Relaxed surfaces of Al2MgSe4 (Pnma)

Miller indices refer to the conventional cell with roughly a = 13.2 Å, b = 7.6 Å, c = 6.2 Å. A slab's termination, or an adsorbate's site, needn't be the most stable one. Unless it was free, the lattice is the bulk crystal's, which may come from another functional.

A (011) slab (24 Al, 12 Mg and 48 Se atoms), relaxed in r2SCAN+rVV10:
84
Lattice="9.8306 0 0 0 13.1725 0 0 0 29.1447" pbc="T T F"
Se 1.802 12.196 6.941
Se 5.942 0.893 7.325
Al 3.664 0.159 7.834
Se 8.089 4.285 8.28
Se 2.721 8.508 8.5
Se 7.923 11.046 8.47
Se 2.946 2.327 8.706
Mg 5.8 3.145 8.713
Al 0.279 12.018 8.758
Mg 0.409 3.058 8.998
Al 4.668 7.605 9.288
Se 9.164 7.708 9.437
Al 6.852 13.034 9.469
Se 9.226 0.884 9.783
Se 4.609 5.394 9.815
Se 4.454 12.132 9.823
Al 1.522 7.096 10.088
Al 8.593 5.545 10.214
Al 3.831 1.163 10.642
Se 1.008 4.792 10.823
Mg 8.397 9.777 10.83
Se 0.946 11.085 10.912
Se 6.006 1.963 10.989
Se 5.78 8.736 10.968
Mg 3.369 10.099 11.079
Se 7.49 12.011 11.97
Al 5.063 6.458 12.103
Se 2.637 7.762 12.128
Al 9.774 13.111 12.101
Se 7.33 5.453 12.272
Se 2.261 1.141 12.371
Se 8.924 2.133 13.243
Se 4.004 4.453 13.276
Mg 6.412 3.11 13.373
Mg 1.478 3.519 13.372
Se 8.803 8.735 13.411
Se 3.888 11.097 13.51
Al 6.048 12.051 13.836
Al 1.061 7.746 13.899
Se 5.477 7.573 14.413
Se 0.545 12.176 14.447
Al 7.874 6.621 14.523
Al 2.915 0.035 14.621
Se 5.313 0.987 14.731
Se 0.414 5.59 14.698
Al 9.729 1.16 15.246
Al 4.741 5.465 15.309
Se 6.902 4.511 15.634
Se 1.986 2.149 15.733
Mg 4.378 9.696 15.772
Mg 9.311 10.105 15.772
Se 1.865 8.719 15.902
Se 6.785 11.04 15.868
Se 8.529 7.727 16.773
Se 3.459 12.039 16.873
Se 8.152 1.176 17.017
Al 1.015 6.525 17.043
Al 5.727 13.044 17.041
Se 3.3 5.425 17.175
Mg 7.42 3.512 18.066
Se 5.01 2.15 18.177
Se 0.013 4.499 18.233
Se 4.784 8.549 18.156
Mg 2.393 3.19 18.314
Se 9.782 11.378 18.322
Al 6.958 7.749 18.503
Al 2.196 12.131 18.93
Al 9.268 0.509 19.057
Se 6.335 5.546 19.322
Se 6.18 11.98 19.329
Se 1.564 7.47 19.362
Se 1.626 1.122 19.707
Al 3.938 6.448 19.676
Al 6.122 1.019 19.857
Mg 0.55 9.644 20.146
Al 0.68 5.432 20.387
Se 7.844 8.914 20.438
Mg 4.989 9.731 20.432
Se 8.069 1.921 20.645
Se 2.866 4.46 20.675
Se 2.701 10.872 20.865
Al 7.126 6.745 21.311
Se 4.848 7.479 21.82
Se 8.988 5.609 22.204
